Crystal record: CsK2Ag3Sb2 (R-3m)

CsK2Ag3Sb2 was modelled from K3Ag3Sb2 (R-3m; itself a constructed crystal) by replacing 33.3% of the K by Rb in an ordered pattern, then replacing Rb by Cs.

Structure relaxed by r2SCAN in our DFT code. Also run on that structure: the hybrid HSE06 (our DFT code). Relaxed separately: PBEsol (our DFT code) and the machine-learned potential PET-OMat-S+D3(BJ).

Computing times, on virtual CPUs of a shared AMD EPYC server
Method | k-points | One run
r2SCAN (our DFT code) | 5×5×5 | 59 s on 1 CPU
PBEsol (our DFT code) | 5×5×5 | 28 s on 1 CPU
r2SCAN+D3(BJ)-ATM (our DFT code) | 5×5×5 | 78 s on 1 CPU
r2SCAN-L (VASP) | 5×5×5 | not given
HSE06 (our DFT code) | 3×3×3 | 44 s on 2 CPUs
DD-RSH-CAM (our DFT code) | 3×3×3 | 48 s on 2 CPUs
PET-OMat-S+D3(BJ) | n/a | under 1 s on 1 CPU
One run is the wall time to compute the 8-atom cell from scratch, at fixed geometry with those k-points, plus any analysis of its bands, orbitals and charges, which differs between methods. One run of DD-RSH-CAM (our DFT code) leaves out the run for its permittivity.

Spin-orbit coupling is left out of the properties listed below, though the crystal holds Sb.

Band gap (eV): r2SCAN gives 1.40, HSE06 gives 1.65, PBEsol gives 0.99
Formation energy (eV/atom): r2SCAN gives −0.449, PBEsol gives −0.336, PET-OMat-S+D3(BJ) gives −0.310
Volume per atom (Å³): r2SCAN gives 32.83, PBEsol gives 31.33, PET-OMat-S+D3(BJ) gives 31.41
Mean static permittivity: r2SCAN gives 11.3
Bulk modulus (GPa): PBEsol gives 22, PET-OMat-S+D3(BJ) gives 20
Harmonic-mean electron mass (m_e): r2SCAN gives 0.280, PBEsol gives 0.224
Long-wavelength refractive index: r2SCAN gives 2.72
Shear modulus (GPa): PBEsol gives 12, PET-OMat-S+D3(BJ) gives 11

At 0 K, r2SCAN finds no imaginary vibration at the zone centre.

data_CsK2Ag3Sb2
_symmetry_space_group_name_H-M 'R-3m'
_symmetry_Int_Tables_number 166
_cell_length_a 6.272
_cell_length_b 6.272
_cell_length_c 23.125
_cell_angle_alpha 90
_cell_angle_beta 90
_cell_angle_gamma 120
loop_
_atom_site_label
_atom_site_fract_x
_atom_site_fract_y
_atom_site_fract_z
Cs1 0 0 0
K1 0 0 0.4134
Ag1 0 0.5 0.5
Sb1 0 0 0.2541